Relaxed structures from a DFT study of Ti(CH3NCH2) adsorbed on Si-terminated C54-TiSi2(111)

They can include metastable forms and reference structures, such as a clean host or a free molecule. Learned potentials proposed many of the starting structures, and made any amorphous part.

A slab (C2H5NSi48Ti25), relaxed in rev-vdW-DF2 with the first 30 atoms held:
81
Lattice="11.8869 0 0 -3.2621 11.4608 0 0 0 25" pbc="T T F"
Si 0.07 2.651 6
Si 6.014 2.651 6
Si 2.945 6.471 6
Si 8.889 6.471 6
Si -0.123 10.292 6
Si 5.82 10.292 6
Si 3.042 1.896 6.934
Si 8.986 1.896 6.934
Si -0.026 5.716 6.934
Si 5.917 5.716 6.934
Si 2.849 9.536 6.934
Si 8.792 9.536 6.934
Ti 5.072 0.384 7.256
Ti 11.016 0.384 7.256
Ti 2.004 4.204 7.256
Ti 7.947 4.204 7.256
Ti -1.065 8.024 7.256
Ti 4.879 8.024 7.256
Ti -0.968 3.448 8.19
Ti 4.975 3.448 8.19
Ti 1.907 7.269 8.19
Ti 7.85 7.269 8.19
Ti -1.162 11.089 8.19
Ti 4.782 11.089 8.19
Si 1.062 1.936 8.512
Si 7.005 1.936 8.512
Si 3.937 5.757 8.512
Si 9.88 5.757 8.512
Si 0.868 9.577 8.512
Si 6.812 9.577 8.512
Si 0.954 5.026 9.438
Si 4 1.209 9.467
Si 9.935 1.192 9.451
Si 6.875 5.018 9.467
Si 3.803 8.843 9.465
Si -2.135 8.86 9.462
Si 8.861 3.433 9.72
Si -0.15 7.271 9.74
Si 5.796 7.265 9.728
Si 2.734 11.089 9.74
Si 8.678 11.103 9.73
Si 2.932 3.446 9.755
Si 5.9 2.686 10.539
Si 2.806 6.487 10.519
Si -0.233 10.348 10.546
Si -0.052 2.692 10.587
Si 8.762 6.542 10.576
Si 5.695 10.339 10.554
Ti -1.103 4.995 10.909
Ti 4.872 4.995 11.147
Ti 1.991 1.196 11.168
Ti 7.967 1.201 11.152
Ti 1.799 8.801 11.15
Ti 7.748 8.832 11.159
Ti 4.938 0.45 11.903
Ti 10.902 0.43 11.9
Ti 1.78 4.234 11.908
Ti 7.891 4.249 11.918
Ti -1.197 8.067 11.917
Ti 4.755 8.077 11.892
Si 6.729 6.542 12.248
Si -2.294 10.374 12.247
Si 3.789 2.745 12.306
Si 9.984 2.785 12.312
Si 3.632 10.39 12.265
Si 0.688 6.537 12.408
Si 6.142 2.647 12.894
Si 3.069 6.414 12.853
Si 0.035 10.227 12.91
Si 5.965 10.268 12.92
Si 9.046 6.395 12.99
Si 0.394 2.377 13.207
Ti -0.829 4.801 13.628
C 0.311 2.548 15.14
N -0.446 3.794 15.216
H -0.231 1.718 15.637
H 1.316 2.634 15.597
H 10.2 5 16.428
C -1.082 4.079 16.493
H 10.135 3.254 16.797
H -0.329 4.224 17.29

A slab (C2H5NSi48Ti25), relaxed in rev-vdW-DF2 with the first 30 atoms held:
81
Lattice="11.8869 0 0 -3.2621 11.4608 0 0 0 25" pbc="T T F"
Si 0.07 2.651 6
Si 6.014 2.651 6
Si 2.945 6.471 6
Si 8.889 6.471 6
Si -0.123 10.292 6
Si 5.82 10.292 6
Si 3.042 1.896 6.934
Si 8.986 1.896 6.934
Si -0.026 5.716 6.934
Si 5.917 5.716 6.934
Si 2.849 9.536 6.934
Si 8.792 9.536 6.934
Ti 5.072 0.384 7.256
Ti 11.016 0.384 7.256
Ti 2.004 4.204 7.256
Ti 7.947 4.204 7.256
Ti -1.065 8.024 7.256
Ti 4.879 8.024 7.256
Ti -0.968 3.448 8.19
Ti 4.975 3.448 8.19
Ti 1.907 7.269 8.19
Ti 7.85 7.269 8.19
Ti -1.162 11.089 8.19
Ti 4.782 11.089 8.19
Si 1.062 1.936 8.512
Si 7.005 1.936 8.512
Si 3.937 5.757 8.512
Si 9.88 5.757 8.512
Si 0.868 9.577 8.512
Si 6.812 9.577 8.512
Si 4.001 1.211 9.458
Si 9.937 1.203 9.464
Si 0.924 5.014 9.452
Si 6.878 5.026 9.466
Si -2.139 8.837 9.457
Si 3.833 8.852 9.454
Si 2.924 3.457 9.724
Si 8.872 3.451 9.742
Si -0.161 7.25 9.723
Si 5.814 7.264 9.747
Si 2.72 11.087 9.746
Si 8.668 11.092 9.716
Si -0.058 2.703 10.546
Si 5.905 2.701 10.545
Si 8.771 6.513 10.546
Si 5.692 10.312 10.524
Si 2.825 6.508 10.559
Si -0.286 10.371 10.573
Ti 1.753 8.818 10.965
Ti 1.985 1.203 11.108
Ti -1.058 5.011 11.143
Ti 7.752 8.824 11.145
Ti 7.94 1.159 11.154
Ti 4.87 5.01 11.154
Ti 4.912 0.395 11.928
Ti 10.919 0.432 11.889
Ti 1.881 4.25 11.903
Ti 7.817 4.264 11.908
Ti -1.145 8.087 11.9
Ti 4.736 8.097 11.892
Si 3.832 2.724 12.24
Si 9.774 2.736 12.256
Si 0.82 6.573 12.311
Si 6.688 6.564 12.293
Si -2.2 10.387 12.274
Si 3.589 10.372 12.426
Si 0.226 2.608 12.911
Si 6.155 2.575 12.905
Si 9.04 6.452 12.904
Si 5.974 10.267 12.864
Si 3.173 6.354 12.958
Si 0.066 10.181 13.122
Ti 2.006 8.678 13.637
C 0.419 9.586 15.123
N 1.6 8.831 15.445
H -0.524 9.068 15.369
H 0.436 10.599 15.571
H 3.045 8.276 16.844
C 2.085 8.807 16.804
H 2.227 9.832 17.194
H 1.37 8.287 17.468

A slab (C2H5NSi48Ti25), relaxed in rev-vdW-DF2 with the first 30 atoms held:
81
Lattice="11.8869 0 0 -3.2621 11.4608 0 0 0 25" pbc="T T F"
Si 0.07 2.651 6
Si 6.014 2.651 6
Si 2.945 6.471 6
Si 8.889 6.471 6
Si -0.123 10.292 6
Si 5.82 10.292 6
Si 3.042 1.896 6.934
Si 8.986 1.896 6.934
Si -0.026 5.716 6.934
Si 5.917 5.716 6.934
Si 2.849 9.536 6.934
Si 8.792 9.536 6.934
Ti 5.072 0.384 7.256
Ti 11.016 0.384 7.256
Ti 2.004 4.204 7.256
Ti 7.947 4.204 7.256
Ti -1.065 8.024 7.256
Ti 4.879 8.024 7.256
Ti -0.968 3.448 8.19
Ti 4.975 3.448 8.19
Ti 1.907 7.269 8.19
Ti 7.85 7.269 8.19
Ti -1.162 11.089 8.19
Ti 4.782 11.089 8.19
Si 1.062 1.936 8.512
Si 7.005 1.936 8.512
Si 3.937 5.757 8.512
Si 9.88 5.757 8.512
Si 0.868 9.577 8.512
Si 6.812 9.577 8.512
Si -2.11 8.856 9.449
Si 3.979 1.206 9.466
Si 9.936 1.219 9.454
Si 0.923 5.029 9.463
Si 6.86 5.018 9.455
Si 3.802 8.85 9.462
Si 2.918 3.455 9.745
Si 8.867 3.456 9.737
Si -0.137 7.271 9.744
Si 5.783 7.263 9.747
Si 2.725 11.095 9.725
Si 8.671 11.098 9.736
Si -0.055 2.697 10.542
Si 5.881 2.69 10.544
Si 2.829 6.517 10.542
Si 8.765 6.503 10.537
Si -0.241 10.322 10.489
Si 5.695 10.342 10.541
Ti 7.754 8.832 10.978
Ti 4.879 5.013 11.143
Ti 1.791 8.816 11.123
Ti 1.959 1.139 11.198
Ti 7.939 1.184 11.156
Ti -1.083 5.013 11.154
Ti 10.847 0.445 11.869
Ti 4.918 0.465 11.876
Ti 1.845 4.283 11.905
Ti 7.791 4.265 11.896
Ti -1.236 8.114 11.888
Ti 4.764 8.119 11.93
Si 3.783 2.759 12.266
Si 9.739 2.753 12.27
Si 0.713 6.58 12.28
Si 3.562 10.382 12.266
Si 6.67 6.579 12.381
Si -2.46 10.343 12.698
Si -0.027 10.272 12.812
Si 0.18 2.618 12.905
Si 6.119 2.637 12.91
Si 9.017 6.43 12.93
Si 3.058 6.468 12.901
Si 5.851 10.335 12.951
Ti 7.754 8.729 13.647
C -2.789 10.272 14.803
H -3.101 11.312 15.017
H -1.742 10.113 15.126
N 8.192 9.305 15.358
C 7.846 9.389 16.756
H 7.097 8.624 17.003
H 7.428 10.385 16.997
H 8.734 9.23 17.393

A slab (C2H5NSi48Ti25), relaxed in rev-vdW-DF2 with the first 30 atoms held:
81
Lattice="11.8869 0 0 -3.2621 11.4608 0 0 0 25" pbc="T T F"
Si 0.07 2.651 6
Si 6.014 2.651 6
Si 2.945 6.471 6
Si 8.889 6.471 6
Si -0.123 10.292 6
Si 5.82 10.292 6
Si 3.042 1.896 6.934
Si 8.986 1.896 6.934
Si -0.026 5.716 6.934
Si 5.917 5.716 6.934
Si 2.849 9.536 6.934
Si 8.792 9.536 6.934
Ti 5.072 0.384 7.256
Ti 11.016 0.384 7.256
Ti 2.004 4.204 7.256
Ti 7.947 4.204 7.256
Ti -1.065 8.024 7.256
Ti 4.879 8.024 7.256
Ti -0.968 3.448 8.19
Ti 4.975 3.448 8.19
Ti 1.907 7.269 8.19
Ti 7.85 7.269 8.19
Ti -1.162 11.089 8.19
Ti 4.782 11.089 8.19
Si 1.062 1.936 8.512
Si 7.005 1.936 8.512
Si 3.937 5.757 8.512
Si 9.88 5.757 8.512
Si 0.868 9.577 8.512
Si 6.812 9.577 8.512
Si 0.963 5.033 9.448
Si 4 1.204 9.465
Si 9.934 1.194 9.456
Si 6.876 5.024 9.458
Si -2.139 8.845 9.459
Si 3.798 8.848 9.461
Si 2.94 3.444 9.744
Si 8.846 3.426 9.726
Si -0.164 7.262 9.742
Si 5.793 7.276 9.717
Si 2.733 11.094 9.74
Si 8.672 11.093 9.729
Si 5.897 2.7 10.535
Si 2.82 6.501 10.525
Si -0.239 10.338 10.542
Si 5.688 10.344 10.545
Si -0.039 2.669 10.557
Si 8.739 6.539 10.596
Ti -1.103 4.968 10.952
Ti 7.952 1.196 11.143
Ti 4.874 5.006 11.142
Ti 7.732 8.838 11.107
Ti 1.999 1.185 11.161
Ti 1.8 8.806 11.15
Ti 4.938 0.444 11.907
Ti 10.884 0.44 11.908
Ti 1.868 4.274 11.882
Ti 7.87 4.294 11.899
Ti -1.243 8.018 11.945
Ti 4.761 8.078 11.885
Si -2.32 10.366 12.248
Si 3.809 2.744 12.294
Si 9.81 2.771 12.329
Si 6.779 6.57 12.274
Si 3.632 10.383 12.256
Si 0.711 6.551 12.357
Si 6.161 2.635 12.882
Si 3.095 6.427 12.87
Si 0.003 10.213 12.898
Si 5.974 10.245 12.91
Si 0.265 2.587 12.966
Si 8.979 6.526 13.241
Ti -0.894 4.953 13.592
H 7.477 4.669 14.831
N 9.316 5.718 14.856
C 8.352 4.8 15.484
C -1.313 5.804 15.505
H -0.866 6.804 15.549
H 8.798 3.808 15.668
H -1.233 5.221 16.429
H 8.025 5.228 16.446

A slab (C2H5NSi48Ti25), relaxed in rev-vdW-DF2 with the first 30 atoms held:
81
Lattice="11.8869 0 0 -3.2621 11.4608 0 0 0 25" pbc="T T F"
Si 0.07 2.651 6
Si 6.014 2.651 6
Si 2.945 6.471 6
Si 8.889 6.471 6
Si -0.123 10.292 6
Si 5.82 10.292 6
Si 3.042 1.896 6.934
Si 8.986 1.896 6.934
Si -0.026 5.716 6.934
Si 5.917 5.716 6.934
Si 2.849 9.536 6.934
Si 8.792 9.536 6.934
Ti 5.072 0.384 7.256
Ti 11.016 0.384 7.256
Ti 2.004 4.204 7.256
Ti 7.947 4.204 7.256
Ti -1.065 8.024 7.256
Ti 4.879 8.024 7.256
Ti -0.968 3.448 8.19
Ti 4.975 3.448 8.19
Ti 1.907 7.269 8.19
Ti 7.85 7.269 8.19
Ti -1.162 11.089 8.19
Ti 4.782 11.089 8.19
Si 1.062 1.936 8.512
Si 7.005 1.936 8.512
Si 3.937 5.757 8.512
Si 9.88 5.757 8.512
Si 0.868 9.577 8.512
Si 6.812 9.577 8.512
Si 0.959 5.033 9.44
Si 3.994 1.209 9.471
Si 9.926 1.193 9.452
Si 6.869 5.026 9.458
Si 3.798 8.847 9.462
Si -2.131 8.855 9.466
Si 2.933 3.447 9.736
Si 8.849 3.437 9.718
Si -0.148 7.267 9.749
Si 5.797 7.274 9.726
Si 2.729 11.091 9.739
Si 8.67 11.094 9.736
Si -0.065 2.661 10.541
Si 5.895 2.694 10.542
Si 2.814 6.505 10.522
Si -0.243 10.353 10.55
Si 8.773 6.516 10.57
Si 5.696 10.334 10.557
Ti -1.073 4.961 10.948
Ti 7.949 1.195 11.14
Ti 4.872 5.003 11.129
Ti 1.983 1.212 11.203
Ti 1.795 8.809 11.153
Ti 7.754 8.818 11.163
Ti 4.938 0.453 11.905
Ti 10.898 0.462 11.904
Ti 1.836 4.263 11.873
Ti 7.848 4.269 11.914
Ti -1.194 8.066 11.926
Ti 4.747 8.092 11.886
Si 3.808 2.762 12.286
Si 9.842 2.782 12.299
Si 6.696 6.554 12.258
Si -2.315 10.377 12.269
Si 3.632 10.396 12.267
Si 0.698 6.54 12.422
Si 6.152 2.628 12.901
Si 3.08 6.427 12.862
Si 0.019 10.242 12.91
Si 5.967 10.287 12.923
Si 8.987 6.454 12.994
Si 0.225 2.604 13.112
Ti -0.922 4.899 13.652
C 0.078 3.16 15.081
H 1.141 3.116 15.394
N -0.525 4.438 15.411
H -0.485 2.313 15.518
C -0.546 4.841 16.797
H -1.021 5.827 16.889
H 0.48 4.904 17.206
H -1.113 4.118 17.411
